Relaxed surfaces of BiSi3Th4 (R-3m)

Miller indices refer to the conventional cell with roughly a = 4.3 Å, c = 42.6 Å. A slab's termination, or an adsorbate's site, needn't be the most stable one. Unless it was free, the lattice is the bulk crystal's, which may come from another functional.

A (01-18) slab (3 Bi, 9 Si and 12 Th atoms), relaxed in RPBE:
24
Lattice="4.3529 0 0 0 17.5874 0 0 0 22.2027" pbc="T T F"
Bi 2.176 6.811 7.652
Si 2.176 2.306 8.047
Th 0 4.328 8.003
Si 2.176 11.349 7.999
Si 2.176 15.622 8.044
Th 0 0.119 8.233
Th 0 9.315 8.155
Th 0 13.496 8.203
Si 0 9.192 11.048
Th 2.176 2.143 11.083
Bi 0 4.659 11.101
Th 2.176 7.176 11.119
Th 2.176 11.353 11.087
Si 0 13.453 11.101
Th 2.176 15.552 11.116
Si 0 0.126 11.155
Th 0 0.004 14.048
Th 0 9.199 13.97
Th 0 13.41 14
Th 0 4.99 14.2
Si 2.176 7.013 14.156
Si 2.176 11.284 14.159
Si 2.176 15.557 14.204
Bi 2.176 2.507 14.551

A (01-18) slab with N added as an adsorbate (6 Bi, 1 N, 18 Si and 24 Th atoms), relaxed in RPBE with the first 30 atoms held:
49
Lattice="8.7058 0 0 0 17.5874 0 0 0 22.2027" pbc="T T F"
Bi 2.176 6.811 6.402
Bi 6.529 6.811 6.402
Si 2.176 11.349 6.749
Si 6.529 11.349 6.749
Si 2.176 2.306 6.797
Si 6.529 2.306 6.797
Th 0 4.328 6.753
Th 4.353 4.328 6.753
Si 2.176 15.622 6.794
Si 6.529 15.622 6.794
Th 0 9.315 6.905
Th 4.353 9.315 6.905
Th 0 0.119 6.983
Th 4.353 0.119 6.983
Th 0 13.496 6.953
Th 4.353 13.496 6.953
Th 2.176 2.143 9.833
Th 6.529 2.143 9.833
Si 0 9.192 9.798
Si 4.353 9.192 9.798
Th 2.176 11.353 9.837
Th 6.529 11.353 9.837
Si 0 0.126 9.905
Si 4.353 0.126 9.905
Bi 0 4.659 9.851
Bi 4.353 4.659 9.851
Si 0 13.453 9.851
Si 4.353 13.453 9.851
Th 2.176 15.552 9.866
Th 6.529 15.552 9.866
Th 2.176 7.173 9.817
Th 6.529 7.157 9.875
Th 4.42 9.25 12.715
Th 8.639 9.25 12.715
Th 0.02 13.418 12.751
Th 4.333 13.418 12.751
Th 4.387 17.576 12.803
Th 8.671 17.576 12.803
Si 6.529 7.022 12.894
Si 2.176 7.288 12.937
Si 2.176 11.301 12.894
Si 6.529 11.36 12.933
Si 6.529 15.528 12.946
Si 2.176 15.566 12.947
Th 0.175 5.024 13.052
Th 4.178 5.024 13.052
Bi 2.176 2.334 13.189
Bi 6.529 2.545 13.273
N 2.176 5.678 13.803

A (01-18) slab (4 Bi, 12 Si and 16 Th atoms), relaxed in r2SCAN+rVV10:
32
Lattice="4.3285 0 0 0 17.4523 0 0 0 25.2029" pbc="T T F"
Bi 2.164 6.71 7.691
Si 2.164 2.251 7.949
Th 0 4.271 7.957
Si 2.164 11.188 8.011
Si 2.164 15.438 8.036
Th 0 0.045 8.188
Th 0 9.166 8.183
Th 0 13.319 8.228
Th 2.164 2.093 10.931
Si 0 0.086 11.122
Bi 0 4.565 11.062
Th 2.164 7.028 11.096
Si 0 9.032 11.072
Th 2.164 11.197 11.085
Si 0 13.289 11.125
Th 2.164 15.372 11.095
Bi 2.164 2.427 14.141
Si 2.164 6.906 14.081
Th 0 9.072 14.108
Si 2.164 11.156 14.078
Th 0 13.247 14.118
Si 2.164 15.412 14.13
Th 0 17.417 14.107
Th 0 4.899 14.272
Th 2.164 6.947 17.015
Th 2.164 11.125 16.975
Th 2.164 15.279 17.02
Th 2.164 2.721 17.246
Si 0 9.006 17.167
Si 0 13.256 17.192
Si 0 4.741 17.254
Bi 0 0.282 17.512

A (0 1 -1 11) slab (8 Bi, 24 Si and 32 Th atoms), relaxed in r2SCAN+rVV10 with the first 26 atoms held:
64
Lattice="8.657 0 0 2.1643 19.8389 0 0 0 26.4325" pbc="T T F"
Si 2.164 1.803 11.275
Si 6.493 1.803 11.275
Th 4.329 3.946 11.602
Th 8.657 3.946 11.602
Si 2.164 6.024 11.865
Si 6.493 6.024 11.865
Th 4.329 8.101 12.128
Th 8.657 8.101 12.128
Si 2.164 10.245 12.454
Si 6.493 10.245 12.454
Th 4.329 12.26 12.658
Th 8.657 12.26 12.658
Bi 2.164 14.645 13.216
Bi 6.493 14.645 13.216
Th 4.329 17.029 13.775
Th 8.657 17.029 13.775
Si 2.164 19.045 13.978
Si 6.493 19.045 13.978
Th 2.164 1.349 14.305
Th 6.493 1.349 14.305
Si 4.329 3.427 14.568
Si 8.657 3.427 14.568
Th 2.164 5.504 14.831
Th 6.493 5.504 14.831
Si 4.329 7.647 15.157
Si 8.657 7.647 15.157
Bi 8.657 0.294 7.69
Th 2.107 2.492 8.478
Th 6.55 2.493 8.477
Si 4.329 4.433 8.511
Si 8.658 4.472 8.571
Th 2.163 6.536 9.02
Th 6.494 6.537 9.029
Si 4.326 8.651 9.129
Si 8.659 8.65 9.121
Th 2.165 10.668 9.573
Th 6.492 10.666 9.575
Si 4.323 12.87 9.752
Si 8.663 12.869 9.753
Th 6.494 14.845 10.107
Th 2.163 14.857 10.106
Bi 4.355 17.243 10.349
Bi 8.631 17.245 10.356
Th 2.165 19.604 10.929
Th 6.492 19.596 11.117
Th 2.165 9.693 15.315
Th 6.492 9.685 15.503
Bi 4.302 12.046 16.084
Bi 8.683 12.044 16.077
Th 2.163 14.444 16.325
Th 6.494 14.432 16.327
Si 4.334 16.419 16.68
Si 8.651 16.42 16.679
Th 2.165 18.623 16.858
Th 6.492 18.621 16.86
Si 2.166 0.8 17.304
Si 6.49 0.8 17.312
Th 4.33 2.914 17.412
Th 8.656 2.914 17.404
Si 2.164 5.017 17.922
Si 6.492 4.979 17.862
Th 4.386 6.959 17.954
Th 8.599 6.957 17.956
Bi 6.493 9.157 18.743

A (01-15) slab (6 Bi, 18 Si and 24 Th atoms), relaxed in r2SCAN+rVV10:
48
Lattice="8.657 0 0 2.1643 15.6106 0 0 0 25.9259" pbc="T T F"
Bi 2.164 15.272 7.536
Th 4.235 13.028 8.295
Th 8.751 13.02 8.272
Si 6.491 11.186 8.639
Si 2.164 11.101 8.713
Th 4.335 9.079 9.357
Th 8.649 9.092 9.422
Si 6.496 7.046 9.594
Si 2.161 7.06 9.594
Th 4.328 5.04 10.115
Th 8.657 5.038 10.105
Si 2.174 2.937 10.342
Si 6.479 2.938 10.344
Th 8.657 0.938 10.586
Th 4.326 1.027 10.865
Bi 4.342 14.135 11.199
Bi 8.638 14.133 11.171
Th 6.498 11.679 11.624
Th 2.151 11.68 11.683
Si 4.328 9.733 12.201
Si 8.653 9.763 12.289
Th 2.156 7.613 12.594
Th 6.496 7.615 12.589
Si 4.329 5.555 12.963
Si 8.657 5.555 12.963
Th 2.161 3.495 13.337
Th 6.501 3.497 13.332
Si 8.661 1.346 13.637
Si 4.329 1.377 13.725
Th 8.67 15.04 14.243
Th 4.323 15.041 14.302
Bi 6.479 12.585 14.727
Bi 2.183 12.587 14.755
Th 4.331 10.082 15.061
Th 8.657 10.172 15.339
Si 2.178 8.172 15.582
Si 6.483 8.173 15.584
Th 4.329 6.07 15.81
Th 8.657 6.071 15.821
Si 2.161 4.064 16.332
Si 6.496 4.05 16.332
Th 8.665 2.018 16.503
Th 4.322 2.031 16.569
Si 6.493 0.009 17.213
Si 4.33 15.535 17.287
Th 6.587 13.692 17.631
Th 2.07 13.7 17.654
Bi 8.657 11.449 18.39
